Relaxed structures: Ibam SiS2(100) on F-43m InSb(111)A

3 cells of SiS2(100) on 8 of InSb(111)A, with [010] along [10-1]; the film is strained by −2.8% and −3.5% in the plane and +2.1% along its normal. The learned potential PET-MAD placed the film on the substrate, for up to three pairs of terminations. DFT then relaxed up to 6 Å on each side of the interface, with the rest of the substrate held and the rest of the film rigid, and the same atoms of each slab alone.

The interface (48 In, 84 S, 48 Sb and 42 Si atoms), relaxed in r2SCAN+rVV10:
222
Lattice="9.2313 0 0 0 15.9891 0 0 0 57.6" pbc="T T F"
In 9.188 0.014 6.509
In 4.572 8.009 6.509
Sb 2.289 3.996 9.047
Sb 6.943 3.994 9.042
Sb 0.003 7.962 9.043
Sb 2.328 11.989 9.042
Sb 6.905 11.991 9.047
Sb 4.618 15.956 9.043
Sb 4.62 7.984 9.447
Sb 0.004 15.979 9.447
In 2.422 1.385 10.105
In 6.815 1.385 10.104
In 4.617 5.19 10.102
In 9.23 5.319 10.09
In 2.199 9.379 10.104
In 7.038 9.379 10.105
In 0.001 13.185 10.102
In 4.614 13.313 10.09
Sb 2.308 1.332 12.957
Sb 6.923 1.332 12.957
Sb 0 5.33 12.957
Sb 4.616 5.33 12.957
Sb 2.308 9.327 12.957
Sb 6.923 9.327 12.957
Sb 0 13.324 12.957
Sb 4.616 13.324 12.957
In 0 2.665 13.899
In 4.616 2.665 13.899
In 2.308 6.662 13.899
In 6.923 6.662 13.899
In 0 10.659 13.899
In 4.616 10.659 13.899
In 2.308 14.657 13.899
In 6.923 14.657 13.899
Sb 0 2.665 16.726
Sb 4.616 2.665 16.726
Sb 2.308 6.662 16.726
Sb 6.923 6.662 16.726
Sb 0 10.659 16.726
Sb 4.616 10.659 16.726
Sb 2.308 14.657 16.726
Sb 6.923 14.657 16.726
In 0 0 17.668
In 4.616 0 17.668
In 2.308 3.997 17.668
In 6.923 3.997 17.668
In 0 7.995 17.668
In 4.616 7.995 17.668
In 2.308 11.992 17.668
In 6.923 11.992 17.668
Sb 0 0 20.495
Sb 4.616 0 20.495
Sb 2.308 3.997 20.495
Sb 6.923 3.997 20.495
Sb 0 7.995 20.495
Sb 4.616 7.995 20.495
Sb 2.308 11.992 20.495
Sb 6.923 11.992 20.495
In 2.308 1.332 21.437
In 6.923 1.332 21.437
In 0 5.33 21.437
In 4.616 5.33 21.437
In 2.308 9.327 21.437
In 6.923 9.327 21.437
In 0 13.324 21.437
In 4.616 13.324 21.437
Sb 6.938 1.341 24.249
Sb 4.589 5.319 24.248
Sb 6.895 9.335 24.248
Sb 0.013 13.314 24.247
Sb 2.277 1.337 24.252
Sb 9.222 5.367 24.286
Sb 2.321 9.329 24.252
Sb 4.612 13.364 24.284
In 4.606 2.643 25.176
In 9.224 2.694 25.246
In 6.871 6.674 25.228
In 9.225 10.638 25.177
In 4.604 10.689 25.236
In 6.963 14.669 25.227
In 2.322 6.683 25.273
In 2.279 14.679 25.27
Sb 4.603 2.626 28.043
Sb 9.212 10.623 28.044
Sb 9.229 2.34 28.096
In 2.143 4.123 28.131
Sb 2.639 6.873 28.139
Sb 6.501 6.869 28.056
In 9.181 7.728 28.124
Sb 4.582 10.337 28.084
In 2.438 12.121 28.125
In 6.744 12.119 28.147
Sb 1.946 14.871 28.133
Sb 7.319 14.864 28.055
In 4.638 15.72 28.122
In 7.066 4.123 28.156
S 6.137 4.139 31.247
S 7.593 12.129 31.235
S 5.685 9.108 31.333
S 8.045 1.127 31.357
S 8.408 6.889 31.52
S 5.316 14.891 31.478
Si 7.142 2.691 32.449
Si 6.565 10.684 32.423
Si 7.298 5.394 32.523
Si 6.408 13.386 32.487
Si 6.705 0.055 32.615
Si 7.006 8.054 32.626
S 8.474 3.951 33.531
S 5.202 11.947 33.463
S 5.826 1.615 33.739
S 7.864 9.627 33.748
S 6.073 6.564 33.809
S 7.62 14.542 33.798
S 1.139 1.344 34.365
S 3.409 4.021 34.37
S 1.129 6.663 34.406
S 3.367 9.331 34.369
S 1.1 12.014 34.351
S 3.375 14.664 34.394
Si 2.224 10.673 35.548
Si 2.246 0.01 35.577
Si 2.282 2.675 35.557
Si 2.284 5.34 35.587
Si 2.256 8.005 35.585
Si 2.219 13.337 35.569
S 3.415 1.334 36.749
S 1.084 9.339 36.741
S 1.065 14.677 36.742
S 1.157 3.998 36.777
S 3.429 6.686 36.762
S 3.349 11.999 36.763
S 8 1.343 37.209
S 5.735 4.008 37.21
S 8 6.673 37.209
S 5.735 9.338 37.21
S 8 12.002 37.209
S 5.735 14.668 37.21
Si 6.867 0.011 38.404
Si 6.867 2.675 38.404
Si 6.867 5.341 38.404
Si 6.867 8.005 38.404
Si 6.867 10.671 38.404
Si 6.867 13.335 38.404
S 5.738 1.344 39.601
S 7.994 4.008 39.602
S 5.738 6.673 39.601
S 7.994 9.338 39.602
S 5.738 12.003 39.601
S 7.994 14.668 39.602
S 1.12 1.343 40.059
S 3.384 4.008 40.058
S 1.12 6.673 40.059
S 3.384 9.338 40.058
S 1.12 12.003 40.059
S 3.384 14.667 40.058
Si 2.252 0.01 41.253
Si 2.251 2.676 41.253
Si 2.252 5.34 41.253
Si 2.251 8.006 41.253
Si 2.252 10.67 41.253
Si 2.251 13.336 41.253
S 3.379 1.344 42.451
S 1.122 4.008 42.45
S 3.379 6.673 42.451
S 1.122 9.338 42.45
S 3.379 12.003 42.451
S 1.122 14.668 42.45
S 8 1.343 42.907
S 5.735 4.008 42.908
S 8 6.673 42.907
S 5.735 9.338 42.908
S 8 12.002 42.907
S 5.735 14.668 42.908
Si 6.867 0.011 44.103
Si 6.867 2.675 44.102
Si 6.867 5.341 44.103
Si 6.867 8.005 44.102
Si 6.867 10.671 44.103
Si 6.867 13.335 44.102
S 5.738 1.344 45.3
S 7.994 4.008 45.3
S 5.738 6.673 45.3
S 7.994 9.338 45.3
S 5.738 12.003 45.3
S 7.994 14.668 45.3
S 1.109 1.348 45.759
S 3.388 4.014 45.753
S 1.109 6.678 45.759
S 3.388 9.343 45.753
S 1.109 12.008 45.759
S 3.388 14.673 45.753
Si 2.252 0.016 46.945
Si 2.25 2.683 46.944
Si 2.252 5.346 46.945
Si 2.25 8.012 46.944
Si 2.252 10.676 46.945
Si 2.25 13.342 46.944
S 3.384 1.351 48.139
S 1.122 4.014 48.144
S 3.384 6.68 48.139
S 1.122 9.344 48.144
S 3.384 12.01 48.139
S 1.122 14.674 48.144
S 8.006 1.354 48.717
S 5.701 4.018 48.733
S 8.006 6.684 48.717
S 5.701 9.348 48.733
S 8.006 12.013 48.717
S 5.701 14.677 48.733
Si 6.86 0.022 49.9
Si 6.862 2.686 49.901
Si 6.86 5.352 49.9
Si 6.862 8.015 49.901
Si 6.86 10.681 49.9
Si 6.862 13.345 49.901
S 5.713 1.354 51.086
S 8.021 4.02 51.073
S 5.713 6.684 51.086
S 8.021 9.349 51.073
S 5.713 12.013 51.086
S 8.021 14.679 51.073

The strained slab of Ibam SiS2(100) alone (84 S and 42 Si atoms), relaxed in r2SCAN+rVV10:
126
Lattice="9.2313 0 0 0 15.9891 0 0 0 33.6" pbc="T T F"
S 2.82 0.377 6.973
S 5.12 3.043 6.979
S 2.82 5.707 6.973
S 5.12 8.372 6.98
S 2.82 11.037 6.973
S 5.12 13.702 6.979
Si 3.967 1.71 8.155
Si 3.966 4.375 8.155
Si 3.967 7.04 8.155
Si 3.966 9.704 8.155
Si 3.967 12.369 8.155
Si 3.966 15.034 8.155
S 5.118 0.377 9.337
S 2.809 3.042 9.331
S 5.118 5.707 9.337
S 2.809 8.372 9.331
S 5.118 11.037 9.337
S 2.809 13.701 9.331
S 0.488 0.374 9.915
S 7.453 3.039 9.914
S 0.488 5.704 9.915
S 7.453 8.368 9.914
S 0.488 11.033 9.915
S 7.453 13.698 9.914
Si 8.585 1.706 11.111
Si 8.586 4.371 11.111
Si 8.585 7.036 11.111
Si 8.586 9.7 11.111
Si 8.585 12.365 11.111
Si 8.586 15.03 11.111
S 7.446 0.373 12.302
S 0.493 3.038 12.303
S 7.446 5.703 12.302
S 0.493 8.368 12.303
S 7.446 11.032 12.302
S 0.493 13.698 12.303
S 2.84 0.367 12.752
S 5.104 3.032 12.752
S 2.84 5.697 12.752
S 5.104 8.361 12.752
S 2.84 11.027 12.752
S 5.104 13.691 12.752
Si 3.972 1.7 13.947
Si 3.972 4.364 13.946
Si 3.972 7.03 13.947
Si 3.972 9.694 13.946
Si 3.972 12.36 13.947
Si 3.972 15.023 13.946
S 5.099 0.368 15.145
S 2.842 3.032 15.144
S 5.099 5.697 15.145
S 2.842 8.362 15.144
S 5.099 11.027 15.145
S 2.842 13.692 15.144
S 0.489 0.367 15.601
S 7.456 3.032 15.601
S 0.489 5.697 15.601
S 7.456 8.362 15.601
S 0.489 11.026 15.601
S 7.456 13.692 15.601
Si 8.587 1.699 16.796
Si 8.587 4.365 16.796
Si 8.587 7.029 16.796
Si 8.587 9.695 16.796
Si 8.587 12.359 16.796
Si 8.587 15.025 16.796
S 7.458 0.368 17.993
S 0.483 3.033 17.994
S 7.458 5.697 17.993
S 0.483 8.362 17.994
S 7.458 11.027 17.993
S 0.483 13.692 17.994
S 5.104 3.032 18.45
S 5.104 8.361 18.45
S 5.104 13.691 18.45
S 2.84 0.367 18.451
S 2.84 5.697 18.451
S 2.84 11.027 18.451
Si 3.972 1.7 19.645
Si 3.972 4.364 19.645
Si 3.972 7.03 19.645
Si 3.972 9.694 19.645
Si 3.972 12.36 19.645
Si 3.972 15.023 19.645
S 5.099 0.368 20.843
S 2.842 3.032 20.842
S 5.099 5.697 20.843
S 2.842 8.362 20.842
S 5.099 11.027 20.843
S 2.842 13.692 20.842
S 0.492 0.373 21.296
S 7.445 3.037 21.302
S 0.492 5.702 21.296
S 7.445 8.367 21.302
S 0.492 11.032 21.296
S 7.445 13.697 21.302
Si 8.588 1.705 22.487
Si 8.585 4.371 22.487
Si 8.588 7.035 22.487
Si 8.585 9.701 22.487
Si 8.588 12.364 22.487
Si 8.585 15.031 22.487
S 7.458 0.373 23.686
S 0.488 3.039 23.682
S 7.458 5.703 23.686
S 0.488 8.369 23.682
S 7.458 11.033 23.686
S 0.488 13.699 23.682
S 2.805 0.377 24.275
S 5.111 3.043 24.26
S 2.805 5.707 24.275
S 5.111 8.373 24.26
S 2.805 11.036 24.275
S 5.111 13.702 24.26
Si 3.965 1.711 25.442
Si 3.966 4.374 25.444
Si 3.965 7.04 25.442
Si 3.966 9.704 25.444
Si 3.965 12.37 25.442
Si 3.966 15.034 25.444
S 5.126 0.379 26.616
S 2.818 3.043 26.629
S 5.126 5.709 26.616
S 2.818 8.372 26.629
S 5.126 11.038 26.616
S 2.818 13.702 26.629

The interface (48 In, 84 S, 48 Sb and 42 Si atoms), relaxed in r2SCAN+rVV10:
222
Lattice="9.2313 0 0 0 15.9891 0 0 0 56" pbc="T T F"
Sb 4.703 0.044 6.777
Sb 9.156 0.042 6.781
Sb 6.927 3.902 6.778
Sb 0.087 8.039 6.777
Sb 4.541 8.036 6.781
Sb 2.311 11.896 6.778
In 2.316 0.722 8.069
In 6.93 1.331 8.075
In 5.146 5.63 8.071
In 8.716 5.628 8.064
In 6.932 8.716 8.069
In 2.314 9.326 8.075
In 0.531 13.624 8.071
In 4.101 13.623 8.064
Sb 2.31 1.347 10.825
Sb 0.013 5.321 10.825
Sb 4.603 5.32 10.826
Sb 6.925 9.342 10.825
Sb 4.629 13.315 10.825
Sb 9.219 13.315 10.826
Sb 6.924 1.331 10.889
Sb 2.308 9.325 10.889
In 0 2.665 11.783
In 4.616 2.665 11.783
In 2.308 6.662 11.783
In 6.923 6.662 11.783
In 0 10.659 11.783
In 4.616 10.659 11.783
In 2.308 14.657 11.783
In 6.923 14.657 11.783
Sb 0 2.665 14.609
Sb 4.616 2.665 14.609
Sb 2.308 6.662 14.609
Sb 6.923 6.662 14.609
Sb 0 10.659 14.609
Sb 4.616 10.659 14.609
Sb 2.308 14.657 14.609
Sb 6.923 14.657 14.609
In 0 0 15.552
In 4.616 0 15.552
In 2.308 3.997 15.552
In 6.923 3.997 15.552
In 0 7.995 15.552
In 4.616 7.995 15.552
In 2.308 11.992 15.552
In 6.923 11.992 15.552
Sb 0 0 18.378
Sb 4.616 0 18.378
Sb 2.308 3.997 18.378
Sb 6.923 3.997 18.378
Sb 0 7.995 18.378
Sb 4.616 7.995 18.378
Sb 2.308 11.992 18.378
Sb 6.923 11.992 18.378
In 2.308 1.332 19.32
In 6.923 1.332 19.32
In 0 5.33 19.32
In 4.616 5.33 19.32
In 2.308 9.327 19.32
In 6.923 9.327 19.32
In 0 13.324 19.32
In 4.616 13.324 19.32
Sb 2.308 1.332 22.147
Sb 6.923 1.332 22.147
Sb 0 5.33 22.147
Sb 4.616 5.33 22.147
Sb 2.308 9.327 22.147
Sb 6.923 9.327 22.147
Sb 0 13.324 22.147
Sb 4.616 13.324 22.147
In 9.228 2.668 22.562
In 0.002 10.655 23.088
In 4.621 10.653 23.09
In 2.279 14.663 23.14
In 6.948 14.671 23.139
In 4.618 2.702 23.205
In 2.306 6.64 23.209
In 6.927 6.639 23.233
Sb 0.057 2.573 25.225
Sb 0.033 10.382 25.91
Sb 4.781 10.558 25.935
Sb 7.056 14.701 26.015
Sb 4.692 2.831 26.099
Sb 2.019 6.582 26.086
Sb 7.212 6.641 26.138
Sb 2.14 14.722 26.052
In 2.335 11.901 26.296
In 4.612 0.046 26.351
In 4.592 7.685 26.418
In 1.998 3.766 26.861
In 7.421 3.843 26.889
In 7.143 11.975 26.851
In 9.154 0.462 27.047
In 0.044 8.087 27.912
Sb 0.085 2.72 28.937
S 3.358 0.4 29.319
S 5.188 13.325 29.509
S 4.899 8.339 29.624
S 2.523 11.032 29.586
Sb 7.395 12.037 29.615
S 2.747 5.493 29.704
S 5.423 3.217 29.757
Si 4.297 14.989 30.629
Si 4.35 1.683 30.712
Si 3.77 6.966 30.82
Si 3.648 9.644 30.753
Si 3.759 12.289 30.779
Si 4.025 4.314 30.926
S 5.527 0.268 31.788
S 2.835 13.91 31.755
S 2.469 8.284 31.851
S 3.045 2.766 31.991
S 4.965 5.79 32.126
S 4.69 10.927 32.082
S 0.393 5.671 32.5
S 7.422 8.387 32.529
S 0.421 0.357 32.561
S 7.382 3.01 32.644
S 0.465 11.052 32.593
S 7.382 13.692 32.692
Si 8.538 7.028 33.715
Si 8.579 1.702 33.797
Si 8.548 4.363 33.769
Si 8.558 9.691 33.752
Si 8.566 12.356 33.821
Si 8.572 15.029 33.825
S 0.528 3.058 34.924
S 0.468 8.338 34.916
S 7.422 5.712 34.953
S 7.425 10.999 34.981
S 0.524 13.684 34.965
S 7.487 0.386 35.051
S 2.808 0.359 35.408
S 5.072 3.023 35.407
S 2.808 5.689 35.408
S 5.072 8.353 35.407
S 2.808 11.018 35.408
S 5.072 13.683 35.407
Si 3.939 1.692 36.602
Si 3.939 4.356 36.602
Si 3.939 7.022 36.602
Si 3.939 9.685 36.602
Si 3.939 12.351 36.602
Si 3.939 15.015 36.602
S 5.066 0.359 37.8
S 2.81 3.024 37.799
S 5.066 5.689 37.8
S 2.81 8.354 37.799
S 5.066 11.019 37.8
S 2.81 13.683 37.799
S 0.456 0.358 38.256
S 7.423 3.024 38.257
S 0.456 5.688 38.256
S 7.423 8.354 38.257
S 0.456 11.018 38.256
S 7.423 13.683 38.257
Si 8.555 1.691 39.451
Si 8.555 4.357 39.451
Si 8.555 7.02 39.451
Si 8.555 9.686 39.451
Si 8.555 12.35 39.451
Si 8.555 15.016 39.451
S 7.426 0.359 40.648
S 0.451 3.024 40.649
S 7.426 5.689 40.648
S 0.451 8.354 40.649
S 7.426 11.018 40.648
S 0.451 13.683 40.649
S 2.808 0.359 41.106
S 5.072 3.023 41.105
S 2.808 5.689 41.106
S 5.072 8.353 41.105
S 2.808 11.018 41.106
S 5.072 13.683 41.105
Si 3.939 1.692 42.3
Si 3.939 4.356 42.3
Si 3.939 7.022 42.3
Si 3.939 9.685 42.3
Si 3.939 12.351 42.3
Si 3.939 15.015 42.3
S 5.066 0.359 43.498
S 2.81 3.024 43.498
S 5.066 5.689 43.498
S 2.81 8.354 43.498
S 5.066 11.019 43.498
S 2.81 13.683 43.498
S 0.46 0.364 43.951
S 7.413 3.029 43.957
S 0.46 5.694 43.951
S 7.413 8.358 43.957
S 0.46 11.024 43.951
S 7.413 13.688 43.957
Si 8.556 1.697 45.143
Si 8.553 4.363 45.142
Si 8.556 7.026 45.143
Si 8.553 9.693 45.142
Si 8.556 12.356 45.143
Si 8.553 15.022 45.142
S 7.426 0.365 46.342
S 0.456 3.031 46.337
S 7.426 5.695 46.342
S 0.456 8.361 46.337
S 7.426 11.024 46.342
S 0.456 13.69 46.337
S 2.773 0.368 46.931
S 5.078 3.034 46.915
S 2.773 5.698 46.931
S 5.078 8.364 46.915
S 2.773 11.028 46.931
S 5.078 13.694 46.915
Si 3.932 1.702 48.097
Si 3.934 4.366 48.099
Si 3.932 7.032 48.097
Si 3.934 9.696 48.099
Si 3.932 12.362 48.097
Si 3.934 15.025 48.099
S 5.093 0.37 49.271
S 2.786 3.034 49.284
S 5.093 5.7 49.271
S 2.786 8.364 49.284
S 5.093 11.03 49.271
S 2.786 13.694 49.284
